Relaxed point defects in Ir4Ge6Te3Se3 (R-3)

Each is one defect in a periodic cell, named by the atoms that it adds and removes. Nearby atoms may have rearranged, and its site needn't be the most stable one. Unless it was free, the lattice is the bulk crystal's, which may come from another functional.

One Ge vacancy (Ge23Ir16Se12Te12, charge +4), relaxed in r2SCAN+rVV10:
63
Lattice="-6.1884 -10.7185 0 -12.3767 0 0 0 -7.1457 -10.2436" pbc="T T T"
Se -7.498 -12.461 -10.227
Se -4.347 -10.874 -9.901
Te -15.481 -17.096 -9.201
Te -8.403 -15.587 -9.182
Te -13.3 -10.256 -9.192
Ir -12.41 -14.277 -8.993
Ir -6.164 -14.246 -8.898
Ir -9.253 -8.988 -8.916
Ir -3.2 -8.945 -8.88
Ge -4.183 -12.952 -8.556
Ge -9.079 -11.367 -8.583
Ge -5.323 -7.778 -8.645
Ge -2.013 -7.158 -7.758
Ge -17.543 -16.11 -7.743
Ge -11.345 -8.892 -7.746
Ge -10.339 -14.283 -7.643
Ge -13.424 -12.569 -7.621
Ge -7.214 -5.339 -7.627
Ge -7.07 -13.583 -6.755
Ge -8.187 -8.525 -6.776
Ge -3.225 -10.082 -6.725
Ir -9.208 -12.503 -6.459
Ir -6.197 -7.19 -6.455
Ir -15.506 -12.469 -6.44
Ir -12.37 -7.159 -6.433
Te -11.502 -11.262 -6.198
Te -3.982 -5.855 -6.178
Te -9.255 -4.351 -6.174
Se -8.309 -10.476 -5.165
Se -5.33 -12.705 -5.14
Se -4.892 -9.013 -5.14
Se -13.665 -8.89 -5.128
Se -10.231 -7.416 -5.086
Se -13.213 -5.192 -5.101
Te -14.575 -12.028 -4.036
Te -7.039 -6.618 -4.039
Te -3.107 -2.854 -4.046
Ir -3.048 -5.444 -3.87
Ir -12.361 -10.667 -3.788
Ir -6.186 -10.726 -3.817
Ir -9.342 -5.385 -3.773
Ge -15.365 -7.848 -3.59
Ge -10.364 -9.346 -3.487
Ge -11.453 -4.248 -3.512
Ge -11.355 -12.538 -2.634
Ge -5.105 -5.308 -2.589
Ge -8.201 -3.604 -2.627
Ge -16.517 -10.688 -2.511
Ge -7.236 -8.99 -2.512
Ge -0.962 -1.743 -2.458
Ge -13.255 -10 -1.632
Ge -9.471 -6.519 -1.646
Ir -15.373 -8.853 -1.353
Ir -9.329 -8.898 -1.34
Ir -12.32 -3.604 -1.337
Ir -6.182 -3.557 -1.263
Te -5.319 -7.646 -1.071
Te -10.178 -2.295 -1.064
Te -3.05 -0.779 -1.042
Se -11.527 -9.121 -0.035
Se -14.537 -6.878 -0.031
Se -11.066 -5.423 -0.023
Se -7.075 -1.548 -0.011

One Ge vacancy (Ge23Ir16Se12Te12, charge -2), loosely relaxed in r2SCAN+rVV10:
63
Lattice="-6.1884 -10.7185 0 -12.3767 0 0 0 -7.1457 -10.2436" pbc="T T T"
Se -7.482 -12.454 -10.227
Se -7.077 -8.744 -10.214
Se -4.158 -10.951 -10.094
Te -15.502 -17.118 -9.186
Te -8.377 -15.595 -9.185
Te -13.313 -10.249 -9.236
Ir -12.395 -14.315 -8.925
Ir -6.148 -14.242 -8.902
Ir -9.278 -9.013 -8.895
Ir -3.182 -8.916 -8.861
Ge -4.122 -12.931 -8.647
Ge -9.12 -11.387 -8.6
Ge -5.309 -7.867 -8.572
Ge -11.408 -8.958 -7.761
Ge -17.54 -16.108 -7.744
Ge -2.042 -7.14 -7.725
Ge -10.343 -14.312 -7.626
Ge -13.424 -12.55 -7.641
Ge -7.237 -5.343 -7.631
Ge -7.076 -13.558 -6.791
Ge -3.321 -10.077 -6.764
Ge -8.234 -8.527 -6.77
Ir -9.212 -12.513 -6.471
Ir -15.515 -12.446 -6.462
Ir -6.254 -7.214 -6.47
Ir -12.37 -7.163 -6.434
Te -11.516 -11.279 -6.179
Te -9.279 -4.332 -6.182
Te -4.006 -5.863 -6.145
Se -5.349 -12.679 -5.169
Se -8.327 -10.466 -5.156
Se -4.919 -8.997 -5.154
Se -13.648 -8.864 -5.061
Se -10.237 -7.42 -5.093
Se -13.187 -5.152 -5.138
Te -14.575 -12.02 -4.058
Te -7.013 -6.586 -4.034
Te -3.071 -2.813 -4.03
Ir -12.33 -10.672 -3.758
Ir -6.203 -10.708 -3.819
Ir -9.348 -5.382 -3.781
Ir -2.97 -5.388 -3.828
Ge -10.352 -9.354 -3.467
Ge -11.499 -4.351 -3.494
Ge -15.122 -7.686 -3.356
Ge -8.221 -3.588 -2.634
Ge -5.15 -1.824 -2.593
Ge -16.531 -10.705 -2.511
Ge -7.2 -8.93 -2.509
Ge -5.005 -5.285 -2.544
Ge -1.026 -1.767 -2.524
Ge -9.476 -6.505 -1.651
Ge -13.266 -9.994 -1.64
Ir -12.404 -3.639 -1.412
Ir -15.386 -8.934 -1.321
Ir -9.321 -8.876 -1.346
Ir -6.214 -3.572 -1.297
Te -5.286 -7.669 -1.063
Te -10.228 -2.305 -1.066
Te -3.07 -0.769 -1.036
Se -14.513 -6.795 -0.065
Se -11.146 -5.45 -0.075
Se -11.535 -9.126 -0.024

One Ge vacancy (Ge23Ir16Se12Te12, charge +1, atomic moments summing to 0.8 μB), loosely relaxed in r2SCAN+rVV10:
63
Lattice="-6.1884 -10.7185 0 -12.3767 0 0 0 -7.1457 -10.2436" pbc="T T T"
Se -7.487 -12.471 -10.217
Se -7.078 -8.707 -10.234
Se -4.358 -10.877 -9.896
Te -15.479 -17.087 -9.197
Te -8.385 -15.596 -9.176
Te -13.305 -10.249 -9.204
Ir -12.394 -14.292 -8.947
Ir -6.143 -14.258 -8.891
Ir -9.267 -9.003 -8.905
Ir -3.202 -8.933 -8.879
Ge -4.093 -13 -8.623
Ge -9.096 -11.377 -8.591
Ge -5.319 -7.804 -8.61
Ge -11.384 -8.947 -7.748
Ge -2.015 -7.16 -7.742
Ge -11.343 -5.401 -7.735
Ge -10.345 -14.272 -7.639
Ge -13.406 -12.552 -7.626
Ge -7.221 -5.325 -7.634
Ge -7.064 -13.558 -6.782
Ge -8.204 -8.52 -6.784
Ge -3.258 -10.078 -6.739
Ir -15.502 -12.46 -6.455
Ir -9.197 -12.503 -6.46
Ir -6.225 -7.189 -6.464
Ir -12.369 -7.169 -6.429
Te -11.501 -11.271 -6.182
Te -3.993 -5.86 -6.154
Te -9.262 -4.341 -6.18
Se -5.334 -12.694 -5.159
Se -8.316 -10.464 -5.157
Se -4.903 -9.001 -5.144
Se -13.654 -8.897 -5.101
Se -10.235 -7.416 -5.09
Se -13.21 -5.194 -5.102
Te -14.559 -12.033 -4.056
Te -7.043 -6.607 -4.042
Te -3.098 -2.857 -4.036
Ir -12.331 -10.673 -3.77
Ir -6.193 -10.719 -3.815
Ir -9.342 -5.376 -3.783
Ir -3.039 -5.448 -3.848
Ge -10.348 -9.349 -3.478
Ge -15.297 -7.82 -3.497
Ge -11.452 -4.283 -3.489
Ge -5.119 -5.347 -2.58
Ge -8.211 -3.597 -2.623
Ge -5.147 -1.815 -2.593
Ge -16.523 -10.715 -2.513
Ge -7.211 -8.951 -2.507
Ge -0.989 -1.746 -2.475
Ge -13.272 -9.961 -1.672
Ge -9.477 -6.511 -1.656
Ir -15.4 -8.919 -1.352
Ir -12.347 -3.607 -1.359
Ir -9.324 -8.882 -1.342
Ir -6.186 -3.571 -1.266
Te -5.306 -7.682 -1.059
Te -10.2 -2.296 -1.064
Te -3.073 -0.768 -1.044
Se -14.503 -6.713 -0.16
Se -11.104 -5.431 -0.058
Se -11.539 -9.114 -0.035

One Ge vacancy (Ge23Ir16Se12Te12, charge +3, atomic moments summing to 0.7 μB), relaxed in r2SCAN+rVV10:
63
Lattice="-6.1884 -10.7185 0 -12.3767 0 0 0 -7.1457 -10.2436" pbc="T T T"
Se -7.493 -12.473 -10.224
Se -4.39 -10.857 -9.863
Te -15.48 -17.088 -9.204
Te -8.395 -15.594 -9.178
Te -13.299 -10.25 -9.193
Ir -12.396 -14.287 -8.973
Ir -6.151 -14.254 -8.893
Ir -9.256 -8.995 -8.913
Ir -3.216 -8.955 -8.879
Ge -4.129 -12.993 -8.589
Ge -9.082 -11.37 -8.589
Ge -5.33 -7.772 -8.642
Ge -2.017 -7.168 -7.752
Ge -11.359 -8.912 -7.749
Ge -11.349 -5.399 -7.74
Ge -10.337 -14.277 -7.646
Ge -13.416 -12.573 -7.622
Ge -7.218 -5.33 -7.636
Ge -7.062 -13.578 -6.761
Ge -8.19 -8.522 -6.786
Ge -3.229 -10.084 -6.713
Ir -9.201 -12.503 -6.461
Ir -6.205 -7.187 -6.463
Ir -15.499 -12.473 -6.443
Ir -12.37 -7.165 -6.431
Te -11.497 -11.263 -6.195
Te -3.984 -5.854 -6.171
Te -9.256 -4.354 -6.174
Se -8.311 -10.47 -5.163
Se -5.328 -12.705 -5.146
Se -4.893 -9.007 -5.141
Se -13.659 -8.891 -5.117
Se -10.23 -7.417 -5.091
Se -13.213 -5.192 -5.102
Te -14.566 -12.032 -4.04
Te -7.04 -6.615 -4.041
Te -3.113 -2.852 -4.043
Ir -3.047 -5.443 -3.866
Ir -12.347 -10.667 -3.785
Ir -6.188 -10.725 -3.819
Ir -9.343 -5.384 -3.774
Ge -10.349 -9.351 -3.492
Ge -15.325 -7.826 -3.538
Ge -11.457 -4.27 -3.496
Ge -11.346 -12.529 -2.614
Ge -5.109 -5.333 -2.581
Ge -8.207 -3.602 -2.617
Ge -16.519 -10.703 -2.512
Ge -7.225 -8.976 -2.51
Ge -0.976 -1.744 -2.464
Ge -13.266 -9.968 -1.663
Ge -9.48 -6.52 -1.652
Ir -15.388 -8.884 -1.354
Ir -9.328 -8.896 -1.34
Ir -12.338 -3.609 -1.343
Ir -6.176 -3.56 -1.247
Te -5.313 -7.668 -1.062
Te -10.195 -2.294 -1.064
Te -3.065 -0.776 -1.038
Se -14.52 -6.763 -0.119
Se -11.534 -9.117 -0.036
Se -11.081 -5.425 -0.039
Se -7.085 -1.547 -0.011

One Ge vacancy (Ge23Ir16Se12Te12, charge -3, atomic moments summing to 0.7 μB), loosely relaxed in r2SCAN+rVV10:
63
Lattice="-6.1884 -10.7185 0 -12.3767 0 0 0 -7.1457 -10.2436" pbc="T T T"
Se -7.479 -12.452 -10.226
Se -7.062 -8.749 -10.21
Se -4.151 -10.952 -10.099
Te -15.503 -17.116 -9.184
Te -8.372 -15.595 -9.189
Te -13.309 -10.239 -9.232
Ir -12.398 -14.302 -8.933
Ir -6.145 -14.243 -8.899
Ir -9.263 -9.008 -8.884
Ir -3.185 -8.915 -8.866
Ge -4.116 -12.934 -8.652
Ge -9.122 -11.388 -8.594
Ge -5.313 -7.869 -8.583
Ge -11.407 -8.95 -7.762
Ge -17.548 -16.109 -7.736
Ge -2.064 -7.133 -7.714
Ge -10.345 -14.315 -7.641
Ge -13.425 -12.539 -7.649
Ge -7.242 -5.336 -7.64
Ge -7.08 -13.575 -6.78
Ge -3.347 -10.082 -6.776
Ge -8.244 -8.532 -6.754
Ir -9.215 -12.521 -6.464
Ir -15.513 -12.448 -6.469
Ir -6.272 -7.216 -6.487
Ir -12.379 -7.159 -6.43
Te -11.516 -11.277 -6.184
Te -4.04 -5.854 -6.192
Te -9.28 -4.332 -6.173
Se -5.347 -12.69 -5.165
Se -4.943 -9.013 -5.193
Se -8.335 -10.481 -5.143
Se -10.248 -7.416 -5.088
Se -13.22 -5.17 -5.106
Se -13.647 -8.854 -5.043
Te -14.566 -12.018 -4.073
Te -7.02 -6.596 -4.035
Te -3.071 -2.858 -4.021
Ir -3.045 -5.422 -3.905
Ir -12.324 -10.675 -3.762
Ir -6.197 -10.718 -3.821
Ir -9.354 -5.377 -3.772
Ge -10.345 -9.36 -3.47
Ge -11.504 -4.336 -3.461
Ge -15.074 -7.638 -3.309
Ge -8.231 -3.575 -2.623
Ge -5.143 -1.835 -2.605
Ge -16.513 -10.698 -2.522
Ge -7.193 -8.94 -2.512
Ge -4.996 -5.289 -2.548
Ge -1.002 -1.779 -2.51
Ge -13.264 -10.001 -1.642
Ge -9.469 -6.504 -1.647
Ir -9.318 -8.877 -1.351
Ir -12.359 -3.605 -1.369
Ir -15.381 -8.934 -1.32
Ir -6.21 -3.575 -1.302
Te -5.287 -7.68 -1.06
Te -10.185 -2.265 -1.062
Te -3.063 -0.774 -1.044
Se -14.515 -6.786 -0.067
Se -11.128 -5.433 -0.061
Se -11.534 -9.12 -0.029

One Ir vacancy (Ge24Ir15Se12Te12, charge +1), relaxed in r2SCAN+rVV10:
63
Lattice="-6.1884 -10.7185 0 -12.3767 0 0 0 -7.1457 -10.2436" pbc="T T T"
Se -7.506 -12.468 -10.235
Se -4.074 -10.979 -10.196
Se -7.056 -8.814 -10.133
Te -15.481 -17.106 -9.22
Te -8.383 -15.576 -9.242
Te -13.251 -10.198 -9.167
Ir -12.368 -14.278 -8.939
Ir -6.149 -14.227 -8.926
Ir -9.269 -8.997 -8.903
Ir -3.171 -8.939 -8.88
Ge -4.188 -12.89 -8.573
Ge -9.161 -11.376 -8.61
Ge -5.277 -7.884 -8.549
Ge -17.539 -16.081 -7.756
Ge -11.374 -8.905 -7.731
Ge -2.064 -7.123 -7.746
Ge -13.411 -16.041 -7.634
Ge -10.35 -14.27 -7.62
Ge -13.385 -12.511 -7.61
Ge -7.095 -13.56 -6.798
Ge -8.227 -8.481 -6.801
Ge -3.228 -10.039 -6.729
Ir -9.227 -12.476 -6.467
Ir -15.493 -12.436 -6.456
Ir -6.238 -7.194 -6.468
Ir -12.402 -7.115 -6.458
Te -4.014 -5.824 -6.182
Te -9.26 -4.323 -6.182
Te -11.479 -11.146 -6.029
Se -5.334 -12.697 -5.177
Se -8.253 -10.471 -5.211
Se -4.906 -8.978 -5.143
Se -13.696 -8.836 -5.149
Se -10.264 -7.379 -5.141
Se -13.255 -5.137 -5.109
Te -14.456 -12.002 -4.099
Te -9.367 -13.483 -4.048
Te -7.073 -6.614 -4.05
Ir -6.178 -10.726 -3.842
Ir -9.374 -5.376 -3.781
Ir -3.085 -5.381 -3.776
Ge -10.142 -9.406 -3.684
Ge -15.274 -7.782 -3.535
Ge -11.502 -4.31 -3.477
Ge -16.465 -10.765 -2.583
Ge -5.187 -5.323 -2.607
Ge -8.268 -3.545 -2.636
Ge -7.182 -8.966 -2.509
Ge -1.025 -1.774 -2.537
Ge -11.418 -12.4 -2.413
Ge -9.501 -6.513 -1.668
Ge -14.399 -4.962 -1.659
Ge -13.221 -10.248 -1.497
Ir -15.336 -8.98 -1.421
Ir -9.362 -8.909 -1.406
Ir -12.427 -3.637 -1.353
Ir -6.235 -3.583 -1.28
Te -5.253 -7.697 -1.077
Te -10.204 -2.27 -1.07
Te -3.031 -0.762 -1.026
Se -14.484 -6.906 -0.072
Se -11.52 -9.136 -0.006
Se -11.099 -5.417 -0.035

One Ir vacancy (Ge24Ir15Se12Te12, charge +3), loosely relaxed in r2SCAN+rVV10:
63
Lattice="-6.1884 -10.7185 0 -12.3767 0 0 0 -7.1457 -10.2436" pbc="T T T"
Se -11.527 -16.279 -10.22
Se -7.505 -12.48 -10.239
Se -4.077 -10.988 -10.192
Se -7.041 -8.827 -10.136
Te -8.405 -15.576 -9.259
Te -15.496 -17.095 -9.197
Te -13.249 -10.191 -9.163
Ir -12.375 -14.265 -8.924
Ir -6.163 -14.232 -8.925
Ir -9.253 -8.991 -8.922
Ir -3.17 -8.941 -8.894
Ge -4.202 -12.895 -8.564
Ge -9.151 -11.376 -8.623
Ge -5.269 -7.891 -8.537
Ge -2.064 -7.123 -7.761
Ge -17.57 -16.07 -7.739
Ge -11.35 -8.899 -7.73
Ge -10.358 -14.254 -7.605
Ge -13.42 -12.505 -7.627
Ge -7.228 -5.313 -7.612
Ge -7.089 -13.572 -6.795
Ge -8.206 -8.472 -6.823
Ge -3.221 -10.014 -6.714
Ir -9.21 -12.464 -6.469
Ir -6.232 -7.186 -6.463
Ir -15.497 -12.411 -6.439
Ir -12.402 -7.127 -6.448
Te -15.459 -15.028 -6.181
Te -4.006 -5.822 -6.192
Te -11.409 -11.069 -5.989
Se -5.326 -12.7 -5.158
Se -8.211 -10.467 -5.239
Se -13.734 -8.869 -5.189
Se -10.232 -7.36 -5.161
Se -4.903 -8.973 -5.136
Se -13.244 -5.149 -5.112
Te -9.301 -13.529 -4.09
Te -7.07 -6.603 -4.052
Te -14.471 -11.962 -4.049
Ir -6.174 -10.723 -3.845
Ge -10.064 -9.389 -3.765
Ir -9.369 -5.361 -3.788
Ir -3.068 -5.405 -3.791
Ge -15.313 -7.801 -3.546
Ge -11.5 -4.291 -3.487
Ge -16.497 -10.752 -2.552
Ge -5.172 -5.335 -2.618
Ge -8.273 -3.545 -2.626
Ge -7.191 -8.972 -2.515
Ge -5.134 -1.882 -2.529
Ge -1.013 -1.774 -2.534
Ge -9.512 -6.518 -1.681
Ge -14.385 -4.977 -1.665
Ir -15.392 -8.95 -1.397
Ir -9.382 -8.925 -1.436
Ge -13.334 -10.202 -1.297
Ir -12.42 -3.643 -1.35
Ir -6.239 -3.602 -1.289
Te -5.285 -7.679 -1.074
Te -10.206 -2.27 -1.068
Te -3.079 -0.785 -1.061
Se -14.511 -6.886 -0.045
Se -11.096 -5.42 -0.033

One Ir vacancy (Ge24Ir15Se12Te12, charge -1), relaxed in r2SCAN+rVV10:
63
Lattice="-6.1884 -10.7185 0 -12.3767 0 0 0 -7.1457 -10.2436" pbc="T T T"
Se -7.499 -12.473 -10.218
Se -4.062 -10.973 -10.21
Se -7.05 -8.824 -10.13
Te -15.469 -17.116 -9.228
Te -8.368 -15.563 -9.185
Te -13.249 -10.188 -9.179
Ir -12.366 -14.289 -8.956
Ir -6.125 -14.226 -8.912
Ir -9.267 -9.003 -8.882
Ir -3.164 -8.925 -8.897
Ge -4.168 -12.893 -8.59
Ge -9.149 -11.38 -8.585
Ge -5.279 -7.888 -8.556
Ge -17.519 -16.086 -7.744
Ge -11.366 -8.931 -7.7
Ge -2.049 -7.119 -7.745
Ge -13.403 -16.05 -7.649
Ge -10.337 -14.292 -7.63
Ge -13.346 -12.505 -7.604
Ge -7.1 -13.562 -6.794
Ge -3.221 -10.038 -6.75
Ge -8.24 -8.505 -6.754
Ir -9.24 -12.501 -6.465
Ir -15.496 -12.438 -6.482
Ir -6.238 -7.199 -6.471
Ir -12.392 -7.121 -6.458
Te -15.433 -15.032 -6.193
Te -4.009 -5.839 -6.182
Te -11.527 -11.219 -6.046
Se -5.339 -12.689 -5.186
Se -8.315 -10.456 -5.175
Se -4.907 -8.985 -5.15
Se -13.697 -8.862 -5.19
Se -10.22 -7.384 -5.102
Se -13.241 -5.145 -5.113
Te -9.371 -13.493 -4.052
Te -14.509 -11.989 -4.085
Te -7.067 -6.594 -4.059
Ir -6.187 -10.721 -3.843
Ir -3.074 -5.399 -3.779
Ir -9.352 -5.333 -3.786
Ge -15.27 -7.805 -3.552
Ge -10.428 -9.364 -3.514
Ge -11.484 -4.279 -3.489
Ge -16.485 -10.772 -2.578
Ge -5.176 -5.33 -2.602
Ge -8.258 -3.515 -2.634
Ge -7.228 -12.484 -2.544
Ge -7.215 -8.953 -2.541
Ge -11.457 -12.404 -2.425
Ge -9.474 -6.496 -1.684
Ge -14.387 -4.965 -1.668
Ge -13.173 -10.245 -1.58
Ir -15.319 -8.993 -1.435
Ir -9.31 -8.851 -1.377
Ir -12.425 -3.625 -1.365
Ir -6.22 -3.592 -1.273
Te -5.246 -7.708 -1.076
Te -10.198 -2.27 -1.05
Te -3.035 -0.729 -1.045
Se -14.471 -6.911 -0.085
Se -11.51 -9.132 -0.042
Se -11.092 -5.414 -0.041

One Ir vacancy (Ge24Ir15Se12Te12, charge -3), relaxed in r2SCAN+rVV10:
63
Lattice="-6.1884 -10.7185 0 -12.3767 0 0 0 -7.1457 -10.2436" pbc="T T T"
Se -7.006 -8.725 -10.234
Te -15.502 -17.079 -9.177
Te -8.386 -15.616 -9.171
Te -13.221 -10.186 -9.167
Ir -12.373 -14.29 -8.943
Ir -6.151 -14.225 -8.888
Ir -9.25 -8.986 -8.89
Ir -3.168 -8.944 -8.894
Ge -4.177 -12.934 -8.586
Ge -9.123 -11.343 -8.587
Ge -5.268 -7.871 -8.585
Ge -11.353 -8.739 -7.65
Ge -10.323 -14.311 -7.644
Ge -13.39 -12.515 -7.638
Ge -1.916 -7.24 -7.634
Ge -11.471 -5.432 -7.622
Ge -7.219 -5.341 -7.649
Ge -7.081 -13.598 -6.756
Ge -3.258 -10.058 -6.758
Ge -8.244 -8.5 -6.75
Ir -9.208 -12.516 -6.477
Ir -15.502 -12.433 -6.476
Ir -6.24 -7.203 -6.476
Te -11.5 -11.233 -6.197
Te -3.988 -5.853 -6.189
Te -9.242 -4.326 -6.186
Se -5.324 -12.687 -5.156
Se -8.318 -10.476 -5.164
Se -4.921 -8.99 -5.158
Se -13.709 -8.883 -5.121
Se -10.206 -7.418 -5.107
Se -13.194 -5.161 -5.118
Te -9.299 -13.543 -4.076
Te -14.563 -12 -4.072
Te -7.065 -6.609 -4.064
Ir -12.331 -10.668 -3.773
Ir -6.188 -10.716 -3.82
Ir -9.346 -5.355 -3.771
Ir -3.049 -5.418 -3.779
Ge -10.356 -9.302 -3.495
Ge -15.255 -7.815 -3.506
Ge -11.514 -4.319 -3.498
Ge -11.329 -12.523 -2.619
Ge -5.159 -5.347 -2.615
Ge -8.245 -3.548 -2.612
Ge -16.509 -10.727 -2.521
Ge -7.209 -8.94 -2.517
Ge -1.03 -1.771 -2.518
Ge -13.262 -10.005 -1.654
Ge -14.401 -4.954 -1.657
Ge -9.456 -6.481 -1.648
Ir -15.389 -8.929 -1.367
Ir -9.322 -8.859 -1.359
Ir -12.42 -3.64 -1.36
Ir -6.185 -3.567 -1.333
Te -5.311 -7.681 -1.048
Te -10.194 -2.268 -1.041
Te -3.061 -0.754 -1.046
Se -14.5 -6.894 -0.051
Se -11.522 -9.115 -0.043
Se -11.096 -5.421 -0.035
Se -7.508 -5.278 -0.006
Se -4.051 -3.868 0.001

One Ir vacancy (Ge24Ir15Se12Te12, charge +2, atomic moments summing to 0.7 μB), relaxed in r2SCAN+rVV10:
63
Lattice="-6.1884 -10.7185 0 -12.3767 0 0 0 -7.1457 -10.2436" pbc="T T T"
Se -11.526 -16.283 -10.239
Se -7.505 -12.475 -10.233
Se -4.073 -10.984 -10.194
Se -7.047 -8.824 -10.13
Te -8.398 -15.574 -9.25
Te -15.484 -17.1 -9.209
Te -13.249 -10.195 -9.164
Ir -12.371 -14.273 -8.933
Ir -6.159 -14.234 -8.925
Ir -9.259 -8.993 -8.912
Ir -3.168 -8.94 -8.888
Ge -4.202 -12.891 -8.571
Ge -9.154 -11.375 -8.614
Ge -5.274 -7.889 -8.544
Ge -2.065 -7.122 -7.752
Ge -17.553 -16.08 -7.749
Ge -11.36 -8.9 -7.73
Ge -10.357 -14.261 -7.61
Ge -13.407 -12.508 -7.622
Ge -7.223 -5.321 -7.626
Ge -7.096 -13.568 -6.796
Ge -8.213 -8.478 -6.813
Ge -3.231 -10.028 -6.724
Ir -9.221 -12.469 -6.466
Ir -15.5 -12.426 -6.452
Ir -6.233 -7.191 -6.464
Ir -12.404 -7.122 -6.447
Te -4.009 -5.822 -6.186
Te -9.264 -4.319 -6.185
Te -11.441 -11.097 -6.012
Se -5.334 -12.699 -5.169
Se -8.228 -10.47 -5.227
Se -13.727 -8.856 -5.175
Se -4.905 -8.977 -5.137
Se -10.244 -7.369 -5.15
Se -13.251 -5.138 -5.111
Te -9.351 -13.499 -4.061
Te -14.483 -11.984 -4.078
Te -7.07 -6.609 -4.049
Ir -6.177 -10.725 -3.841
Ir -9.369 -5.366 -3.787
Ir -3.076 -5.391 -3.783
Ge -10.093 -9.399 -3.729
Ge -15.294 -7.791 -3.539
Ge -11.5 -4.296 -3.485
Ge -16.482 -10.758 -2.563
Ge -5.178 -5.327 -2.609
Ge -8.265 -3.547 -2.626
Ge -7.185 -8.968 -2.509
Ge -5.206 -1.751 -2.451
Ge -1.02 -1.776 -2.534
Ge -9.503 -6.512 -1.673
Ge -14.389 -4.97 -1.662
Ge -13.258 -10.244 -1.431
Ir -15.353 -8.97 -1.408
Ir -9.375 -8.915 -1.421
Ir -12.421 -3.641 -1.352
Ir -6.234 -3.594 -1.278
Te -5.265 -7.693 -1.074
Te -10.201 -2.271 -1.069
Te -3.049 -0.771 -1.04
Se -14.494 -6.898 -0.062
Se -11.095 -5.419 -0.033

One Ir vacancy (Ge24Ir15Se12Te12, charge -2, atomic moments summing to 0.8 μB), relaxed in r2SCAN+rVV10:
63
Lattice="-6.1884 -10.7185 0 -12.3767 0 0 0 -7.1457 -10.2436" pbc="T T T"
Se -4.066 -10.993 -10.226
Se -7.03 -8.73 -10.224
Te -15.499 -17.063 -9.171
Te -8.351 -15.614 -9.182
Te -13.245 -10.204 -9.18
Ir -12.362 -14.294 -8.938
Ir -6.14 -14.206 -8.894
Ir -9.263 -8.965 -8.881
Ir -3.158 -8.955 -8.894
Ge -4.167 -12.923 -8.577
Ge -9.122 -11.336 -8.594
Ge -5.277 -7.887 -8.588
Ge -11.383 -8.783 -7.683
Ge -1.934 -7.229 -7.679
Ge -10.308 -14.313 -7.641
Ge -13.385 -12.525 -7.628
Ge -11.441 -5.392 -7.622
Ge -7.208 -5.347 -7.646
Ge -7.077 -13.585 -6.76
Ge -3.25 -10.058 -6.739
Ge -8.241 -8.496 -6.745
Ir -9.206 -12.505 -6.482
Ir -15.496 -12.433 -6.466
Ir -6.223 -7.212 -6.478
Te -11.498 -11.225 -6.19
Te -3.975 -5.866 -6.179
Te -9.231 -4.323 -6.186
Se -5.323 -12.688 -5.155
Se -8.312 -10.475 -5.161
Se -4.918 -8.994 -5.151
Se -13.726 -8.891 -5.11
Se -10.226 -7.438 -5.138
Se -13.204 -5.171 -5.129
Te -9.301 -13.539 -4.08
Te -14.562 -12.012 -4.062
Te -7.064 -6.611 -4.067
Ir -12.337 -10.664 -3.768
Ir -6.184 -10.717 -3.819
Ir -9.358 -5.367 -3.783
Ir -3.056 -5.415 -3.78
Ge -10.354 -9.305 -3.496
Ge -15.262 -7.812 -3.497
Ge -11.517 -4.319 -3.503
Ge -11.337 -12.527 -2.618
Ge -5.167 -5.337 -2.618
Ge -8.254 -3.564 -2.612
Ge -16.508 -10.722 -2.514
Ge -7.202 -8.942 -2.513
Ge -1.029 -1.771 -2.52
Ge -13.266 -9.992 -1.652
Ge -9.461 -6.486 -1.652
Ge -14.396 -4.956 -1.663
Ir -15.389 -8.923 -1.36
Ir -9.315 -8.866 -1.353
Ir -12.418 -3.64 -1.36
Ir -6.196 -3.565 -1.324
Te -5.306 -7.668 -1.054
Te -3.062 -0.759 -1.051
Te -10.196 -2.267 -1.042
Se -11.518 -9.118 -0.038
Se -14.493 -6.888 -0.044
Se -11.093 -5.421 -0.034
Se -7.513 -5.278 -0.006

One Te vacancy (Ge24Ir16Se12Te11, charge -2), relaxed in r2SCAN+rVV10:
63
Lattice="-6.1884 -10.7185 0 -12.3767 0 0 0 -7.1457 -10.2436" pbc="T T T"
Se -11.401 -16.237 -10.201
Se -7.454 -12.472 -10.168
Se -4.05 -10.961 -10.174
Se -7.013 -8.741 -10.203
Te -15.493 -17.119 -9.193
Te -13.242 -10.149 -9.193
Ir -12.391 -14.271 -8.915
Ir -6.143 -14.26 -8.894
Ir -9.23 -9.003 -8.895
Ir -3.123 -8.873 -8.905
Ge -4.24 -12.894 -8.582
Ge -9.093 -11.388 -8.605
Ge -5.246 -7.812 -8.602
Ge -1.882 -6.864 -7.988
Ge -17.591 -16.134 -7.772
Ge -11.337 -8.906 -7.738
Ge -13.43 -12.472 -7.646
Ge -7.243 -5.334 -7.625
Ge -10.542 -14.241 -7.449
Ge -7.152 -13.688 -6.82
Ge -3.251 -10.018 -6.782
Ge -8.183 -8.53 -6.771
Ir -9.233 -12.537 -6.483
Ir -15.534 -12.424 -6.48
Ir -6.212 -7.19 -6.484
Ir -12.363 -7.158 -6.433
Te -11.505 -11.22 -6.179
Te -3.946 -5.829 -6.242
Te -9.27 -4.326 -6.165
Se -5.372 -12.721 -5.171
Se -8.286 -10.498 -5.207
Se -4.902 -8.985 -5.15
Se -13.658 -8.857 -5.118
Se -10.209 -7.415 -5.092
Se -13.209 -5.208 -5.084
Te -9.309 -13.539 -4.055
Te -14.577 -12.026 -4.069
Te -7.056 -6.622 -4.055
Ir -12.357 -10.656 -3.778
Ir -6.183 -10.729 -3.829
Ir -3.046 -5.428 -3.778
Ir -9.338 -5.37 -3.747
Ge -15.28 -7.801 -3.472
Ge -11.474 -4.322 -3.463
Ge -10.387 -9.321 -3.448
Ge -11.352 -12.517 -2.592
Ge -5.163 -5.355 -2.595
Ge -8.225 -3.588 -2.596
Ge -16.516 -10.733 -2.517
Ge -7.237 -8.996 -2.468
Ge -1.028 -1.764 -2.52
Ge -13.227 -10.003 -1.606
Ge -9.427 -6.548 -1.607
Ge -14.396 -4.967 -1.649
Ir -15.389 -8.946 -1.355
Ir -9.377 -8.891 -1.393
Ir -12.419 -3.638 -1.354
Ir -6.183 -3.573 -1.289
Te -9.224 -11.432 -1.056
Te -5.33 -7.707 -1.068
Te -10.188 -2.277 -1.048
Se -14.499 -6.905 -0.047
Se -11.1 -5.423 -0.028
